Relaxed structures: P63/mmc Ti2AlN(0001) on I4/mcm Zr2Si(101)

7 cells of Ti2AlN(0001) on 2 of Zr2Si(101), with [1-100] along [1-1-1]; the film is strained by +4.3% and +0.1% in the plane and −1.1% along its normal. The learned potential PET-MAD placed the film on the substrate, for up to three pairs of terminations. DFT then relaxed up to 6 Å on each side of the interface, with the rest of the substrate held and the rest of the film rigid, and the same atoms of each slab alone.

The interface (14 Al, 14 N, 12 Si, 28 Ti and 24 Zr atoms), relaxed in r2SCAN+rVV10:
92
Lattice="5.3747 0 0 2.5972 10.4308 0 0 0 38.4" pbc="T T F"
Zr 5.77 3.161 7.167
Zr 7.068 8.377 7.167
Si 0.421 0.385 7.379
Si 1.72 5.601 7.379
Zr 3.122 1.077 7.864
Zr 4.421 6.293 7.864
Zr 3.167 3.783 9.069
Zr 4.465 8.998 9.069
Si 5.851 4.581 9.486
Si 7.15 9.796 9.486
Zr 0.58 1.792 9.846
Zr 1.879 7.008 9.846
Zr 3.154 1.128 11.161
Zr 4.452 6.343 11.161
Si 4.547 3.555 11.541
Si 5.845 8.771 11.541
Zr 1.858 4.331 11.927
Zr 3.156 9.546 11.927
Zr 1.821 6.963 13.188
Zr 0.556 1.764 13.254
Si 4.518 7.742 13.59
Si 3.24 2.527 13.664
Zr 4.646 4.936 13.988
Zr 5.951 10.164 13.98
Zr 3.148 9.557 15.288
Zr 1.787 4.327 15.357
Si 3.238 6.746 15.509
Si 2.003 1.486 15.661
Zr 5.891 7.512 16.007
Zr 4.654 2.271 16.165
Zr 6.006 10.08 17.373
Zr 4.31 5.054 17.462
Zr 3.301 8.055 17.818
Zr 1.861 2.994 17.913
Si 0.729 0.412 17.958
Si 1.506 5.813 18.035
Ti 5.542 7.737 19.897
Ti 2.721 0.38 20.107
Ti 5.495 1.865 20.078
Ti 5.582 4.785 20.182
Ti 2.896 6.29 20.16
Ti 2.777 9.331 20.19
Ti 2.848 3.357 20.272
N 4.589 0.374 21.248
N 7.295 7.8 21.247
N 4.575 9.287 21.24
N 1.919 1.848 21.33
N 4.646 3.329 21.304
N 1.957 4.83 21.346
N 4.668 6.317 21.253
Ti 1.044 0.358 22.424
Ti 3.748 1.827 22.434
Ti 6.415 6.343 22.407
Ti 3.741 7.807 22.4
Ti 6.338 9.285 22.366
Ti 1.04 3.324 22.462
Ti 3.757 4.835 22.453
Al 2.84 0.35 24.639
Al 5.515 1.84 24.639
Al 2.814 3.33 24.639
Al 5.489 4.82 24.639
Al 2.789 6.31 24.639
Al 5.463 7.8 24.639
Al 2.763 9.29 24.639
Ti 1.061 0.351 26.826
Ti 3.735 1.842 26.826
Ti 1.035 3.332 26.826
Ti 3.709 4.822 26.826
Ti 6.384 6.312 26.826
Ti 3.684 7.802 26.826
Ti 6.358 9.292 26.826
N 4.648 0.352 27.957
N 1.948 1.842 27.957
N 4.622 3.332 27.957
N 1.922 4.822 27.957
N 4.596 6.312 27.957
N 7.271 7.803 27.957
N 4.571 9.293 27.957
Ti 2.859 0.351 29.106
Ti 5.534 1.841 29.106
Ti 2.833 3.331 29.106
Ti 5.508 4.821 29.106
Ti 2.808 6.311 29.106
Ti 5.482 7.801 29.106
Ti 2.782 9.292 29.106
Al 1.105 0.353 31.317
Al 3.779 1.844 31.317
Al 1.079 3.334 31.317
Al 3.754 4.824 31.317
Al 6.428 6.314 31.317
Al 3.728 7.804 31.317
Al 6.402 9.294 31.317

The strained slab of P63/mmc Ti2AlN(0001) alone (14 Al, 14 N and 28 Ti atoms), relaxed in r2SCAN+rVV10:
56
Lattice="5.3747 0 0 2.5972 10.4308 0 0 0 25.6" pbc="T T F"
Ti 2.869 0.388 7.213
Ti 5.544 1.878 7.213
Ti 2.844 3.368 7.213
Ti 5.518 4.858 7.213
Ti 2.818 6.348 7.213
Ti 5.492 7.838 7.213
Ti 2.792 9.329 7.213
N 4.662 0.385 8.312
N 1.962 1.875 8.312
N 4.636 3.365 8.312
N 1.936 4.855 8.312
N 4.61 6.345 8.312
N 7.285 7.835 8.312
N 4.585 9.325 8.312
Ti 1.082 0.384 9.459
Ti 3.756 1.874 9.459
Ti 1.056 3.364 9.459
Ti 3.731 4.854 9.459
Ti 6.405 6.344 9.459
Ti 3.705 7.834 9.459
Ti 6.379 9.324 9.459
Al 2.849 0.379 11.683
Al 5.524 1.869 11.683
Al 2.823 3.36 11.683
Al 5.498 4.85 11.683
Al 2.798 6.34 11.683
Al 5.472 7.83 11.683
Al 2.772 9.32 11.683
Ti 1.07 0.381 13.87
Ti 3.744 1.871 13.87
Ti 1.044 3.361 13.87
Ti 3.719 4.852 13.87
Ti 6.393 6.342 13.87
Ti 3.693 7.832 13.87
Ti 6.367 9.322 13.87
N 4.657 0.382 15.001
N 1.957 1.872 15.001
N 4.631 3.362 15.001
N 1.931 4.852 15.001
N 4.605 6.342 15.001
N 7.28 7.832 15.001
N 4.58 9.322 15.001
Ti 2.868 0.381 16.15
Ti 5.543 1.871 16.15
Ti 2.843 3.361 16.15
Ti 5.517 4.851 16.15
Ti 2.817 6.341 16.15
Ti 5.491 7.831 16.15
Ti 2.791 9.321 16.15
Al 1.114 0.383 18.361
Al 3.789 1.873 18.361
Al 1.088 3.364 18.361
Al 3.763 4.854 18.361
Al 6.437 6.344 18.361
Al 3.737 7.834 18.361
Al 6.411 9.324 18.361

The interface (14 Al, 14 N, 12 Si, 28 Ti and 24 Zr atoms), relaxed in r2SCAN+rVV10:
92
Lattice="5.3747 0 0 2.5972 10.4308 0 0 0 38.4" pbc="T T F"
Zr 5.77 3.161 7.349
Zr 7.068 8.377 7.349
Si 0.421 0.385 7.561
Si 1.72 5.601 7.561
Zr 3.122 1.077 8.046
Zr 4.421 6.293 8.046
Zr 3.167 3.783 9.251
Zr 4.465 8.998 9.251
Si 5.851 4.581 9.668
Si 7.15 9.796 9.668
Zr 0.58 1.792 10.028
Zr 1.879 7.008 10.028
Zr 3.154 1.128 11.343
Zr 4.452 6.343 11.343
Si 4.547 3.555 11.723
Si 5.845 8.771 11.723
Zr 1.858 4.331 12.109
Zr 3.156 9.546 12.109
Zr 0.547 1.764 13.403
Zr 1.856 6.963 13.411
Si 3.241 2.531 13.778
Si 4.55 7.725 13.778
Zr 4.636 4.939 14.194
Zr 5.926 10.156 14.167
Zr 3.126 9.498 15.409
Zr 1.837 4.291 15.494
Si 1.914 1.504 15.823
Si 3.241 6.708 15.86
Zr 4.593 2.294 16.23
Zr 5.917 7.496 16.237
Zr 5.868 10.148 17.504
Si 0.603 0.463 17.737
Zr 4.605 4.95 17.686
Si 1.934 5.72 17.882
Zr 1.953 2.871 18.234
Zr 3.285 8.232 18.159
Al 4.556 1.889 19.287
Al 5.936 7.533 19.345
Al 1.839 0.458 19.967
Al 3.39 6.416 20.108
Al 7.104 9.781 20.067
Al 6.255 4.868 20.164
Al 3.548 3.913 20.259
Ti 2.639 2.076 22.124
Ti 2.499 8.026 22.101
Ti 5.37 0.589 22.214
Ti 5.234 6.509 22.191
Ti 5.254 9.492 22.179
Ti 5.281 3.533 22.291
Ti 2.545 5.051 22.341
N 4.387 2.042 23.343
N 4.322 8.021 23.295
N 7.023 9.519 23.347
N 1.756 0.555 23.354
N 1.708 3.521 23.382
N 4.382 5.034 23.395
N 1.647 6.562 23.355
Ti 3.51 0.567 24.474
Ti 0.826 2.039 24.496
Ti 3.484 3.526 24.517
Ti 6.155 5.045 24.527
Ti 3.465 6.555 24.499
Ti 6.134 8.021 24.48
Ti 3.434 9.489 24.466
Al 5.271 0.559 26.709
Al 2.571 2.049 26.709
Al 5.245 3.539 26.709
Al 2.545 5.029 26.709
Al 5.22 6.519 26.709
Al 2.519 8.009 26.709
Al 5.194 9.499 26.709
Ti 3.495 0.562 28.921
Ti 0.795 2.052 28.921
Ti 3.47 3.542 28.921
Ti 6.144 5.032 28.921
Ti 3.444 6.522 28.921
Ti 6.118 8.012 28.921
Ti 3.418 9.502 28.921
N 1.708 0.561 30.035
N 4.383 2.051 30.035
N 1.683 3.542 30.035
N 4.357 5.032 30.035
N 1.657 6.522 30.035
N 4.331 8.012 30.035
N 7.006 9.502 30.035
Ti 5.29 0.564 31.153
Ti 2.59 2.054 31.153
Ti 5.264 3.545 31.153
Ti 2.564 5.035 31.153
Ti 5.239 6.525 31.153
Ti 2.538 8.015 31.153
Ti 5.213 9.505 31.153

The strained slab of P63/mmc Ti2AlN(0001) alone (14 Al, 14 N and 28 Ti atoms), relaxed in r2SCAN+rVV10:
56
Lattice="5.3747 0 0 2.5972 10.4308 0 0 0 25.6" pbc="T T F"
Al 3.544 0.565 7.223
Al 0.844 2.055 7.222
Al 3.519 3.545 7.223
Al 6.193 5.035 7.223
Al 3.493 6.525 7.223
Al 6.167 8.015 7.223
Al 3.468 9.506 7.223
Ti 5.32 0.563 9.419
Ti 2.62 2.053 9.419
Ti 5.294 3.543 9.419
Ti 2.594 5.034 9.419
Ti 5.269 6.524 9.419
Ti 2.568 8.014 9.419
Ti 5.243 9.504 9.419
N 1.732 0.559 10.577
N 4.407 2.049 10.577
N 1.707 3.539 10.577
N 4.381 5.03 10.577
N 1.681 6.52 10.577
N 4.355 8.01 10.577
N 7.03 9.5 10.577
Ti 3.523 0.557 11.715
Ti 0.823 2.047 11.715
Ti 3.497 3.538 11.715
Ti 6.171 5.028 11.714
Ti 3.471 6.518 11.715
Ti 6.146 8.008 11.715
Ti 3.446 9.498 11.715
Al 5.286 0.554 13.918
Al 2.586 2.044 13.918
Al 5.26 3.534 13.918
Al 2.56 5.024 13.918
Al 5.234 6.514 13.918
Al 2.534 8.004 13.918
Al 5.208 9.495 13.918
Ti 3.51 0.557 16.13
Ti 0.81 2.047 16.13
Ti 3.484 3.537 16.13
Ti 6.159 5.027 16.13
Ti 3.458 6.517 16.13
Ti 6.133 8.007 16.13
Ti 3.433 9.497 16.13
N 1.723 0.556 17.244
N 4.397 2.046 17.244
N 1.697 3.537 17.244
N 4.372 5.027 17.244
N 1.671 6.517 17.244
N 4.346 8.007 17.244
N 7.02 9.497 17.244
Ti 5.305 0.559 18.362
Ti 2.604 2.05 18.362
Ti 5.279 3.54 18.362
Ti 2.579 5.03 18.362
Ti 5.253 6.52 18.362
Ti 2.553 8.01 18.362
Ti 5.228 9.5 18.362
